Relaxed point defects in In3Bi2OF13 (P-1)

Each is one defect in a periodic cell, named by the atoms that it adds and removes. Nearby atoms may have rearranged, and its site needn't be the most stable one. Unless it was free, the lattice is the bulk crystal's, which may come from another functional.

One interstitial H atom (Bi16F104HIn24O8, charge +1), loosely relaxed in r2SCAN+rVV10:
153
Lattice="-0.7272 9.5326 -5.9479 0.3585 9.6493 6.1705 16.7502 -0.3239 -0.2557" pbc="T T T"
In -0.705 9.544 -5.913
F 11.861 10.296 -5.451
Bi 9.473 9.252 -5.389
F 7.314 10.084 -5.014
O 15.294 7.738 -4.81
F 4.664 9.974 -4.763
In 2.682 9.107 -4.658
In 13.263 7.093 -4.611
F 11.044 7.709 -4.462
F 8.265 7.666 -4.173
F 0.249 10.329 -4.19
Bi 6.052 6.787 -3.694
F 3.931 7.679 -3.697
Bi 5.989 11.585 -3.622
F 3.822 12.485 -3.556
F 9.729 5.126 -3.315
F 9.646 9.946 -3.254
In 16.338 6.833 -3.195
F 1.548 7.972 -3.206
F 13.079 8.655 -3.244
F 1.438 12.859 -3.081
F 13.067 13.431 -3.135
F 2.784 5.377 -2.963
F 14.387 5.989 -2.994
F 2.736 10.149 -2.858
F 14.304 10.791 -2.93
In -0.482 11.913 -2.917
F 6.193 8.875 -2.826
F 6.112 13.681 -2.766
F 12.001 6.329 -2.496
Bi 9.865 7.22 -2.459
F 11.919 11.144 -2.41
Bi 9.789 12.035 -2.401
F 15.823 3.609 -1.952
F 7.653 6.35 -1.972
H 0.77 14.986 -1.987
F 15.715 8.441 -1.914
F 7.57 11.145 -1.91
F 7.486 15.943 -1.865
F 15.693 13.193 -1.849
F 4.845 6.294 -1.699
F 4.785 11.086 -1.625
F 4.714 15.891 -1.593
In 13.233 4.918 -1.488
In 2.669 6.914 -1.532
In 2.609 11.72 -1.487
F 11.267 4.051 -1.368
In 13.137 9.697 -1.446
In 13.065 14.546 -1.37
O 0.497 15.71 -1.37
O 0.646 6.284 -1.323
F 11.16 8.857 -1.318
O 0.575 11.096 -1.274
F 11.116 13.64 -1.239
F 8.613 3.951 -1.103
F 8.519 8.735 -1.051
F 8.443 13.539 -0.994
F 4.068 3.733 -0.687
Bi 6.456 4.776 -0.742
Bi 6.362 9.559 -0.685
F 3.93 8.512 -0.62
F 3.867 13.307 -0.573
Bi 6.288 14.352 -0.621
F 13.568 3.087 -0.531
F 13.436 7.859 -0.513
F 10.139 1.78 -0.385
F 13.299 17.466 -0.379
F 14.922 0.75 -0.269
F 10.042 6.562 -0.334
F 9.945 11.378 -0.272
F 13.472 12.766 -0.341
F 14.818 5.556 -0.22
In 16.556 9.313 -0.167
F 14.704 10.38 -0.203
F 14.721 15.194 -0.176
F 9.872 16.151 -0.231
In 16.347 13.867 0.023
F 1.749 3.699 0.117
In -0.093 4.781 0.052
F 1.494 18.038 0.149
F 6.518 2.718 0.202
F 6.411 7.494 0.237
F 1.611 8.474 0.202
F 1.527 13.321 0.156
F 3.121 1.389 0.32
F 6.33 12.3 0.298
F 2.978 6.169 0.409
F 2.793 15.762 0.414
F 6.254 17.104 0.354
F 12.481 5.544 0.537
F 2.874 10.993 0.461
Bi 10.122 4.509 0.598
Bi 10.007 9.321 0.645
F 12.389 10.34 0.587
Bi 9.927 14.098 0.709
F 12.37 15.159 0.653
F 7.945 5.341 0.973
F 7.84 10.128 1.024
F 7.761 14.924 1.078
O 15.942 2.942 1.168
F 5.297 5.226 1.246
O 15.734 7.845 1.17
In 3.356 4.344 1.341
F 5.19 10.021 1.274
F 5.093 14.818 1.321
In 13.901 2.349 1.399
In 13.734 7.152 1.435
In 3.222 9.162 1.397
O 15.701 12.424 1.362
In 3.124 13.948 1.432
F 11.714 2.994 1.562
F 11.58 7.784 1.595
In 13.65 11.868 1.562
F 11.49 12.562 1.661
F 8.908 2.927 1.836
F 0.701 5.68 1.83
F 0.518 15.235 1.849
F 8.802 7.725 1.879
F 0.671 10.364 1.905
F 8.71 12.522 1.936
Bi 6.647 6.856 2.359
F 4.46 7.767 2.438
Bi 6.505 11.642 2.425
F 4.362 12.543 2.463
F 10.274 5.197 2.743
In 16.822 7.026 2.724
F 10.168 9.992 2.795
F 2.073 8.064 2.946
F 13.636 8.679 2.873
F 1.968 12.833 2.917
F 13.559 13.473 2.905
In 16.791 11.618 2.982
F 3.294 5.494 3.134
F 14.938 6.1 3.061
F 3.292 10.205 3.204
F 14.834 10.818 3.208
F 6.744 8.943 3.25
F 6.638 13.734 3.292
F 12.535 6.379 3.547
Bi 10.406 7.293 3.605
F 12.436 11.168 3.602
Bi 10.297 12.085 3.662
F 8.11 11.221 4.141
F 16.343 8.417 4.203
F 5.336 11.167 4.422
In 3.364 7.116 4.484
In 3.154 11.798 4.564
In 13.659 9.777 4.661
F 11.707 8.906 4.763
O 1.139 11.127 4.827
F 9.071 8.806 5.018
Bi 6.921 9.641 5.39
F 4.58 8.624 5.452

One interstitial H atom (Bi16F104HIn24O8, charge -1), loosely relaxed in r2SCAN+rVV10:
153
Lattice="-0.7272 9.5326 -5.9479 0.3585 9.6493 6.1705 16.7502 -0.3239 -0.2557" pbc="T T T"
Bi 9.517 9.224 -5.528
F 7.288 10.034 -5.06
O 15.269 7.742 -4.824
F 4.66 9.933 -4.803
In 2.701 9.081 -4.672
In 13.254 7.102 -4.62
F 11.125 7.79 -4.474
F 8.268 7.645 -4.179
F 0.071 10.396 -4.186
H 12.774 10.413 -4.144
Bi 6.101 6.788 -3.701
Bi 5.982 11.559 -3.657
F 3.857 12.477 -3.664
F 3.917 7.684 -3.624
F 9.704 9.943 -3.373
F 9.726 5.133 -3.34
In 16.331 6.875 -3.193
F 1.531 8.036 -3.171
F 12.983 13.495 -3.18
F 13.221 8.539 -3.074
F 1.506 12.799 -3.078
F 14.406 5.987 -2.977
F 2.848 5.361 -2.903
F 2.748 10.183 -2.894
F 6.196 8.883 -2.84
In -0.443 11.975 -2.829
F 6.087 13.645 -2.769
F 11.992 6.287 -2.54
Bi 9.86 7.231 -2.479
F 14.48 10.907 -2.404
Bi 9.797 11.999 -2.399
F 7.661 6.35 -1.983
F 11.828 11.176 -2.01
F 15.866 3.625 -1.919
F 7.55 11.123 -1.926
F 7.435 15.908 -1.882
F 15.728 8.415 -1.833
F 15.682 13.29 -1.831
F 4.903 6.315 -1.701
In 2.708 6.966 -1.565
F 4.776 11.106 -1.628
F 4.689 15.916 -1.584
In 13.235 4.927 -1.491
In 2.616 11.709 -1.458
F 11.286 4.002 -1.387
In 13.056 14.517 -1.355
In 2.509 16.512 -1.394
O 0.675 6.328 -1.327
F 11.194 8.773 -1.31
In 13.166 9.698 -1.34
F 11.071 13.684 -1.27
F 8.59 3.941 -1.176
O 0.604 11.064 -1.217
O 0.503 15.864 -1.183
F 8.536 8.753 -1.102
F 8.401 13.561 -1.012
Bi 6.441 4.76 -0.75
F 4.117 3.722 -0.673
Bi 6.363 9.562 -0.695
F 3.98 8.552 -0.649
F 3.888 13.329 -0.568
Bi 6.251 14.344 -0.639
F 14.885 0.733 -0.471
F 13.61 3.149 -0.499
F 9.976 1.789 -0.419
F 10.021 6.491 -0.401
F 13.467 7.839 -0.429
F 13.424 12.716 -0.373
F 13.265 17.416 -0.426
F 14.834 5.554 -0.198
F 9.842 11.44 -0.195
F 9.865 16.166 -0.236
F 14.637 15.164 -0.056
F 12.232 0.679 -0.032
F 1.797 3.702 0.034
In -0.024 4.845 0.058
F 14.701 10.239 0.142
F 6.545 2.696 0.174
F 6.443 7.491 0.217
F 1.681 8.49 0.162
In -0.17 9.572 0.166
F 1.577 13.308 0.213
In -0.272 14.395 0.214
F 3.085 1.38 0.344
F 3.061 6.186 0.339
F 6.335 12.29 0.298
F 6.231 17.084 0.344
F 1.451 18.087 0.273
F 12.482 5.53 0.527
F 2.942 11.009 0.484
F 2.852 15.797 0.543
Bi 10.074 4.417 0.565
Bi 10.031 9.337 0.633
F 12.322 10.349 0.624
F 12.283 15.162 0.637
Bi 9.907 14.102 0.683
F 7.932 5.308 0.961
F 7.828 10.12 1.012
F 7.739 14.928 1.07
O 16.048 3.057 1.226
F 5.305 5.225 1.226
O 15.889 7.667 1.238
In 3.329 4.381 1.348
F 5.207 10.023 1.268
O 15.757 12.581 1.324
F 5.116 14.808 1.349
In 14.073 2.374 1.401
In 13.849 7.005 1.441
In 3.243 9.168 1.413
In 13.716 11.899 1.524
In 3.154 13.95 1.471
F 11.576 2.944 1.569
F 11.509 7.757 1.582
F 11.496 12.628 1.63
F 8.849 2.9 1.821
F 0.944 5.633 1.795
F 8.783 7.733 1.842
F 0.723 10.407 1.894
F 0.603 15.271 1.935
F 8.689 12.545 1.964
Bi 6.606 6.848 2.346
F 4.489 7.732 2.328
Bi 6.514 11.629 2.43
F 4.387 12.539 2.468
F 10.251 5.09 2.7
F 13.656 8.654 2.687
F 10.119 10.019 2.751
F 2.133 8.07 2.931
F 13.577 13.464 2.913
F 2.009 12.858 2.953
F 3.413 5.441 3.138
F 14.985 6.056 3.15
In 0.197 7.173 3.125
F 14.874 10.794 3.07
F 6.717 8.942 3.205
F 3.327 10.232 3.201
In 0.058 12.012 3.186
F 6.637 13.734 3.28
F 12.458 11.131 3.437
F 12.563 6.357 3.47
Bi 10.374 7.199 3.531
Bi 10.311 12.09 3.607
F 8.102 11.2 4.12
F 16.295 8.436 4.151
F 5.338 11.166 4.437
F 11.663 8.779 4.527
In 13.666 9.672 4.475
In 3.151 11.794 4.591
O 1.127 11.134 4.789
F 9.033 8.767 4.907
F 4.496 8.578 5.422
Bi 6.938 9.607 5.357
In 17.095 9.34 5.898
